Relaxed structures from a DFT study of these cases:
- an inhibitor layer of bis(dimethylamino)dimethylsilane (bound by SiMe2(NMe2)2 + H* → SiC4H12N* + C2H7N) on amorphous TiO2 with 4.1 OH per nm²
- a full inhibitor layer of bis(dimethylamino)dimethylsilane (bound by SiMe2(NMe2)2 + H* → SiC4H12N* + C2H7N) on amorphous TiO2 with 4.1 OH per nm²

They can include metastable forms and reference structures, such as a clean host or a free molecule. Learned potentials proposed many of the starting structures, and made any amorphous part.

A slab (H6O75Ti36), relaxed in r2SCAN+rVV10 with the first 47 atoms held:
117
Lattice="13 0 0 -6.5 11.2583 0 0 0 30" pbc="T T F"
O 7.145 3.862 6
O -3.152 5.491 6.403
O 4.19 3.112 6.476
O 3.922 0.177 6.751
Ti 8.773 4.061 6.781
O -2.293 8.465 6.923
O 9.6 2.466 7.042
Ti 5.65 3.967 7.07
Ti -2.344 6.75 7.475
Ti 3.905 1.723 7.724
O 5.365 5.664 7.66
Ti -2.189 10.043 7.885
O -0.652 6.258 7.987
Ti 9.406 1.253 8.396
O 8.118 4.448 8.43
O 4.618 8.38 8.356
O 4.009 11.092 8.418
O 5.609 2.754 8.466
O 7.615 0.843 8.588
O 2.293 1.978 8.579
O -0.467 9.516 8.633
O -3.709 9.711 8.83
Ti 5.281 6.845 9.042
O 4.681 0.531 9.054
O -3.212 6.684 9.059
O 7.301 7.459 9.077
O 1.489 4.777 9.332
O 6.505 10.214 9.357
Ti 4.756 9.804 9.48
Ti 6.247 1.338 9.596
Ti 8.244 5.801 9.605
Ti 0.101 5.889 9.558
Ti -5.105 9.102 9.731
O 9.809 2.031 9.945
O 3.756 6.204 9.909
Ti 1.299 1.832 10.098
Ti 0.307 9.35 10.187
O 2.165 9.78 10.227
O -0.526 1.768 10.281
O 6.402 5.481 10.282
O 0.693 7.411 10.531
Ti 2.87 4.807 10.566
O -1.097 5.112 10.661
O 4.293 3.589 10.766
O 5.373 8.192 10.752
O -0.17 11.157 10.923
O 1.778 0.325 10.963
O 6.781 2.569 11.074
Ti 10.989 1.425 11.197
O 8.903 5.037 11.155
O 1.807 3.08 11.344
O -1.387 8.982 11.26
O 4.384 10.726 11.273
Ti 5.808 4.258 11.444
O -4.386 8.757 11.431
Ti -2.453 4.95 11.837
Ti 2.662 10.127 11.957
O 10.704 3.055 12.148
O 1.96 5.52 12.099
O 8.765 0.722 12.162
Ti 1.507 7.297 12.299
Ti -2.825 8.579 12.326
O 4.688 5.589 12.364
Ti 5.073 7.503 12.362
O 3.122 8.133 12.36
O 0.929 9.357 12.427
O -2.442 6.763 12.528
Ti -0.752 10.433 12.618
Ti 2.148 0.089 12.731
Ti 7.456 1.847 12.685
O -2.697 10.622 12.715
O 6.798 6.993 12.991
O 11.914 1.182 13.092
Ti 1.873 3.394 13.216
O 6.338 3.896 13.316
O 6.253 0.746 13.467
O 5.455 8.993 13.45
O 2.158 1.647 13.593
O -5.582 10.344 13.624
O -2.223 4.747 13.793
Ti -1.455 3 13.883
O 0.259 3.679 13.948
O 0.493 6.897 13.857
O -1.188 9.137 13.927
Ti 5.405 10.802 13.924
H 0.255 5.962 13.977
Ti 7.327 8.371 14.004
O 3.472 10.491 14.026
O 8.379 2.604 14.134
O -3.777 8.182 14.061
O 3.254 4.035 14.217
Ti 4.784 4.955 14.192
Ti -2.927 6.437 14.428
O 4.389 6.698 14.658
H 7.065 0.371 15.034
O 8.523 5.622 15.011
Ti 7.496 4.161 15.058
Ti -0.397 8.292 15.301
O 10.784 2.406 15.379
O 1.374 8.876 15.386
O -1.636 6.861 15.548
O 7.854 0.346 15.605
Ti 2.689 10.047 15.642
O 5.879 4.663 15.682
O 6.731 8.151 15.693
O 5.784 11.107 15.669
Ti 9.059 1.871 15.806
Ti 5.022 7.574 16.14
H 6.291 10.426 16.134
O 3.963 8.989 16.435
O 8.18 3.213 16.541
O 9.825 0.346 16.823
O -0.91 9.179 16.795
H 10.797 0.324 16.854
H -1.751 9.04 17.238
H 5.378 5.657 17.521
O 5.017 6.55 17.614

A slab (C8H28N2O75Si2Ti36), relaxed in r2SCAN+rVV10 with the first 47 atoms held:
151
Lattice="13 0 0 -6.5 11.2583 0 0 0 30" pbc="T T F"
O 7.145 3.862 6
O -3.152 5.491 6.403
O 4.19 3.112 6.476
O 3.922 0.177 6.751
Ti 8.773 4.061 6.781
O -2.293 8.465 6.923
O 9.6 2.466 7.042
Ti 5.65 3.967 7.07
Ti -2.344 6.75 7.475
Ti 3.905 1.723 7.724
O 5.365 5.664 7.66
Ti -2.189 10.043 7.885
O -0.652 6.258 7.987
Ti 9.406 1.253 8.396
O 8.118 4.448 8.43
O 4.618 8.38 8.356
O 4.009 11.092 8.418
O 5.609 2.754 8.466
O 7.615 0.843 8.588
O 2.293 1.978 8.579
O -0.467 9.516 8.633
O -3.709 9.711 8.83
Ti 5.281 6.845 9.042
O 4.681 0.531 9.054
O -3.212 6.684 9.059
O 7.301 7.459 9.077
O 1.489 4.777 9.332
O 6.505 10.214 9.357
Ti 4.756 9.804 9.48
Ti 6.247 1.338 9.596
Ti 8.244 5.801 9.605
Ti 0.101 5.889 9.558
Ti -5.105 9.102 9.731
O 9.809 2.031 9.945
O 3.756 6.204 9.909
Ti 1.299 1.832 10.098
Ti 0.307 9.35 10.187
O 2.165 9.78 10.227
O -0.526 1.768 10.281
O 6.402 5.481 10.282
O 0.693 7.411 10.531
Ti 2.87 4.807 10.566
O -1.097 5.112 10.661
O 4.293 3.589 10.766
O 5.373 8.192 10.752
O -0.17 11.157 10.923
O 1.778 0.325 10.963
O 6.78 2.577 11.074
Ti 10.989 1.42 11.197
O 8.895 5.029 11.152
O 1.804 3.088 11.332
O -1.365 8.975 11.308
O 4.392 10.724 11.267
Ti 5.804 4.263 11.446
O -4.41 8.739 11.417
Ti -2.458 4.943 11.828
Ti 2.676 10.122 11.95
O 10.693 3.049 12.147
O 1.954 5.51 12.108
O 8.774 0.708 12.156
Ti 1.503 7.304 12.309
Ti -2.864 8.573 12.301
O 4.684 5.597 12.368
Ti 5.082 7.515 12.371
O 3.125 8.125 12.362
O 0.947 9.334 12.427
O -2.462 6.764 12.5
Ti 2.168 0.103 12.726
Ti 7.446 1.818 12.665
Ti -0.738 10.373 12.676
O -2.699 10.572 12.746
O 6.812 7.007 12.966
O 11.928 1.199 13.102
Ti 1.855 3.435 13.195
O 6.312 3.901 13.326
O 6.245 0.742 13.465
O 5.455 8.981 13.504
O 2.149 1.678 13.565
O -5.586 10.359 13.573
O -2.228 4.752 13.782
Ti -1.468 3.003 13.879
O 0.485 6.871 13.874
O 0.248 3.696 13.951
H 0.225 5.938 13.951
O -3.782 8.212 14.022
Ti 7.313 8.38 14.002
O 3.521 10.532 14.023
Ti 5.461 10.831 13.97
O 8.361 2.593 14.119
O -1.056 9.209 14.085
O 3.218 4.051 14.242
Ti 4.761 4.955 14.195
Ti -2.99 6.44 14.381
O 4.372 6.694 14.663
H 7.078 0.346 14.991
Ti 7.456 4.145 15.045
O 8.473 5.604 14.988
O 1.469 8.853 15.319
O 10.772 2.432 15.391
Ti -0.305 8.189 15.411
H -2.891 10.464 15.389
O -1.774 6.927 15.511
O 7.85 0.329 15.587
Ti 2.719 10.061 15.606
H 2.929 0.822 15.677
O 5.844 4.646 15.693
O 6.766 8.033 15.677
O 5.918 11.13 15.667
Ti 9.04 1.872 15.783
H 1.209 2.31 16.107
Ti 5.041 7.596 16.115
C -3.322 11.129 16.147
H 2.166 5.836 16.185
H -0.007 4.774 16.339
O 4.008 9.032 16.434
O 8.155 3.195 16.534
O 9.798 0.361 16.839
H -3.665 8.583 16.776
N -4.492 10.52 16.761
Si 0.518 0.07 16.939
H 3.962 0.05 16.895
H 10.76 0.33 16.923
C 0.776 1.908 17.025
O -0.681 8.996 17.015
C 1.925 6.405 17.088
N 0.48 6.659 17.142
H 2.47 7.342 17.062
H -0.184 2.406 17.175
C -0.215 5.366 17.234
H -1.289 5.498 17.314
H 5.43 5.705 17.485
C -4.145 9.293 17.458
O 5.045 6.585 17.615
H 1.439 2.172 17.852
H -5.025 8.811 17.878
H 2.264 5.831 17.957
H 0.147 4.799 18.1
Si -0.103 7.989 18.182
H -3.43 9.502 18.265
H 5.814 9.658 18.367
H 2.104 9.117 18.471
C 6.153 10.69 18.462
H 11.777 0.034 18.719
H -2.334 7.083 18.743
C 1.292 8.777 19.116
C -1.462 7.421 19.307
H -6.161 10.743 19.311
H 0.918 9.647 19.662
H 1.724 8.085 19.844
H -1.78 8.246 19.948
H -1.135 6.604 19.955
